Relaxed surfaces of BaRuO4 (P21/c)

Miller indices refer to the conventional cell with roughly a = 7.4 Å, b = 8.0 Å, c = 9.2 Å, beta = 126.5°. A slab's termination, or an adsorbate's site, needn't be the most stable one. Unless it was free, the lattice is the bulk crystal's, which may come from another functional.

A (001) slab with CO added as an adsorbate (8 Ba, 1 C, 33 O and 8 Ru atoms), relaxed in r2SCAN with the first 18 atoms held:
50
Lattice="7.8253 0 0 0 14.5186 0 0 0 22.9217" pbc="T T F"
O 1.057 7.204 6.794
O 1.055 14.463 6.794
O 5.633 6.846 7.337
O 5.634 14.105 7.338
O 2.762 4.903 7.615
O 2.762 12.161 7.61
Ru 1.32 5.885 7.902
Ru 1.321 13.144 7.901
O 3.975 1.932 8.095
O 0.021 4.674 8.116
O 3.972 9.191 8.093
O 0.022 11.935 8.12
Ru 5.209 0.737 8.547
Ba 1.348 2.213 8.493
Ru 5.206 7.997 8.546
Ba 1.345 9.472 8.493
Ba 5.2 4.41 8.662
Ba 5.199 11.67 8.663
O 6.547 1.818 9.109
O 6.545 9.073 9.119
O 1.568 6.826 9.411
O 1.576 14.087 9.407
O 4.817 7.082 10.029
O 4.825 14.344 10.034
O 2.995 3.845 10.4
O 2.983 11.108 10.394
O 6.233 4.11 11.032
O 6.21 11.353 11.025
O 1.268 1.857 11.312
O 1.259 9.122 11.308
Ba 2.616 6.522 11.763
Ba 2.62 13.777 11.758
Ba 6.467 1.443 11.946
Ru 2.607 2.933 11.885
Ba 6.458 8.713 11.937
Ru 2.6 10.196 11.88
O 3.838 1.739 12.345
O 7.794 6.267 12.301
O 3.832 8.999 12.33
O 7.797 13.492 12.276
Ru 6.491 5.062 12.529
Ru 6.487 12.303 12.524
O 5.067 6.076 12.812
O 5.058 13.298 12.83
O 2.18 4.085 13.094
O 2.185 11.348 13.092
O 6.762 10.988 13.635
O 6.751 3.78 13.678
C 6.893 1.242 15.116
O 6.988 1.397 16.225

A (001) slab with CO added as an adsorbate (8 Ba, 1 C, 33 O and 8 Ru atoms), relaxed in r2SCAN with the first 18 atoms held:
50
Lattice="7.8253 0 0 0 14.5186 0 0 0 22.9217" pbc="T T F"
O 1.057 7.204 6.794
O 1.055 14.463 6.794
O 5.633 6.846 7.337
O 5.634 14.105 7.338
O 2.762 4.903 7.615
O 2.762 12.161 7.61
Ru 1.32 5.885 7.902
Ru 1.321 13.144 7.901
O 3.975 1.932 8.095
O 0.021 4.674 8.116
O 3.972 9.191 8.093
O 0.022 11.935 8.12
Ru 5.209 0.737 8.547
Ba 1.348 2.213 8.493
Ru 5.206 7.997 8.546
Ba 1.345 9.472 8.493
Ba 5.2 4.41 8.662
Ba 5.199 11.67 8.663
O 6.548 1.816 9.117
O 6.545 9.074 9.12
O 1.567 6.827 9.41
O 1.567 14.09 9.406
O 4.822 7.083 10.031
O 4.833 14.343 10.036
O 2.991 3.857 10.399
O 2.986 11.101 10.397
O 6.246 4.101 11.016
O 6.209 11.355 11.029
O 1.276 1.858 11.307
O 1.264 9.116 11.316
Ba 2.615 6.516 11.762
Ba 2.622 13.783 11.769
Ba 6.48 1.454 11.924
Ru 2.614 2.936 11.881
Ba 6.465 8.709 11.931
Ru 2.608 10.19 11.884
O 3.859 1.751 12.323
O 7.793 6.25 12.307
O 3.84 8.989 12.327
O 7.788 13.501 12.288
Ru 6.494 5.04 12.526
Ru 6.489 12.299 12.531
O 5.054 6.024 12.815
O 5.058 13.287 12.855
O 2.189 4.083 13.096
O 2.197 11.335 13.104
O 6.761 3.723 13.634
O 6.777 10.98 13.635
C 2.703 13.818 14.994
O 2.941 13.552 16.06

A (001) slab with H2O added as an adsorbate (8 Ba, 2 H, 33 O and 8 Ru atoms), relaxed in r2SCAN with the first 18 atoms held:
51
Lattice="7.8253 0 0 0 14.5186 0 0 0 22.9217" pbc="T T F"
O 1.057 7.204 6.794
O 1.055 14.463 6.794
O 5.633 6.846 7.337
O 5.634 14.105 7.338
O 2.762 4.903 7.615
O 2.762 12.161 7.61
Ru 1.32 5.885 7.902
Ru 1.321 13.144 7.901
O 3.975 1.932 8.095
O 0.021 4.674 8.116
O 3.972 9.191 8.093
O 0.022 11.935 8.12
Ru 5.209 0.737 8.547
Ba 1.348 2.213 8.493
Ru 5.206 7.997 8.546
Ba 1.345 9.472 8.493
Ba 5.2 4.41 8.662
Ba 5.199 11.67 8.663
O 6.546 1.818 9.116
O 6.546 9.07 9.119
O 1.569 6.827 9.41
O 1.578 14.081 9.41
O 4.817 7.076 10.025
O 4.822 14.345 10.035
O 3.042 3.876 10.425
O 2.977 11.114 10.39
O 6.139 11.327 11.041
O 6.262 4.105 11.073
O 1.285 1.887 11.208
O 1.249 9.137 11.308
Ba 2.624 6.52 11.757
Ba 2.604 13.797 11.779
Ba 6.489 1.38 11.944
Ru 2.598 2.931 11.877
Ba 6.448 8.704 11.937
Ru 2.596 10.204 11.877
O 7.786 13.436 12.217
O 7.794 6.309 12.295
O 3.822 8.999 12.324
O 3.845 1.767 12.358
Ru 6.511 5.085 12.544
Ru 6.46 12.281 12.525
O 5.097 6.12 12.819
O 5.073 13.337 12.847
O 2.121 4.096 13.065
O 2.197 11.359 13.095
O 6.746 10.987 13.654
O 6.796 3.883 13.777
O 0.483 1.631 14.128
H 0.293 2.584 14.23
H 0.474 1.269 15.019

A (001) slab with H2O added as an adsorbate (8 Ba, 2 H, 33 O and 8 Ru atoms), relaxed in r2SCAN with the first 18 atoms held:
51
Lattice="7.8253 0 0 0 14.5186 0 0 0 22.9217" pbc="T T F"
O 1.057 7.204 6.794
O 1.055 14.463 6.794
O 5.633 6.846 7.337
O 5.634 14.105 7.338
O 2.762 4.903 7.615
O 2.762 12.161 7.61
Ru 1.32 5.885 7.902
Ru 1.321 13.144 7.901
O 3.975 1.932 8.095
O 0.021 4.674 8.116
O 3.972 9.191 8.093
O 0.022 11.935 8.12
Ru 5.209 0.737 8.547
Ba 1.348 2.213 8.493
Ru 5.206 7.997 8.546
Ba 1.345 9.472 8.493
Ba 5.2 4.41 8.662
Ba 5.199 11.67 8.663
O 6.545 1.818 9.114
O 6.546 9.07 9.116
O 1.57 6.826 9.41
O 1.578 14.082 9.41
O 4.819 7.075 10.026
O 4.823 14.343 10.034
O 3.031 3.876 10.426
O 2.971 11.111 10.385
O 6.143 11.33 11.035
O 6.253 4.108 11.076
O 1.277 1.883 11.212
O 1.248 9.134 11.307
Ba 2.631 6.524 11.759
Ba 2.608 13.797 11.78
Ba 6.481 1.381 11.941
Ru 2.589 2.931 11.877
Ba 6.448 8.71 11.94
Ru 2.593 10.204 11.874
O 7.789 13.443 12.209
O 7.801 6.309 12.284
O 3.821 9.002 12.32
O 3.839 1.767 12.353
Ru 6.513 5.093 12.542
Ru 6.463 12.289 12.517
O 5.107 6.139 12.815
O 5.072 13.34 12.836
O 2.115 4.092 13.069
O 2.193 11.358 13.092
O 6.748 10.997 13.649
O 6.793 3.905 13.786
O 0.383 1.615 14.178
H 0.194 2.569 14.273
H 0.362 1.254 15.067

A (001) slab (8 Ba, 32 O and 8 Ru atoms), relaxed in r2SCAN with the first 18 atoms held:
48
Lattice="7.8253 0 0 0 14.5186 0 0 0 22.9217" pbc="T T F"
O 1.057 7.204 6.794
O 1.055 14.463 6.794
O 5.633 6.846 7.337
O 5.634 14.105 7.338
O 2.762 4.903 7.615
O 2.762 12.161 7.61
Ru 1.32 5.885 7.902
Ru 1.321 13.144 7.901
O 3.975 1.932 8.095
O 0.021 4.674 8.116
O 3.972 9.191 8.093
O 0.022 11.935 8.12
Ru 5.209 0.737 8.547
Ba 1.348 2.213 8.493
Ru 5.206 7.997 8.546
Ba 1.345 9.472 8.493
Ba 5.2 4.41 8.662
Ba 5.199 11.67 8.663
O 6.547 1.814 9.121
O 6.544 9.075 9.12
O 1.568 6.826 9.411
O 1.574 14.086 9.408
O 4.821 7.084 10.032
O 4.823 14.343 10.033
O 2.992 3.846 10.395
O 2.987 11.107 10.392
O 6.237 4.108 11.018
O 6.233 11.366 11.02
O 1.266 1.858 11.307
O 1.266 9.118 11.308
Ba 2.616 6.52 11.763
Ba 2.615 13.778 11.763
Ba 6.467 1.459 11.934
Ru 2.606 2.934 11.881
Ba 6.467 8.717 11.934
Ru 2.605 10.195 11.879
O 3.839 1.739 12.333
O 7.792 6.255 12.302
O 3.84 9.001 12.329
O 7.789 13.512 12.305
Ru 6.491 5.049 12.526
Ru 6.488 12.306 12.529
O 5.053 6.033 12.82
O 5.05 13.289 12.825
O 2.181 4.086 13.089
O 2.183 11.347 13.088
O 6.759 3.729 13.632
O 6.758 10.985 13.633
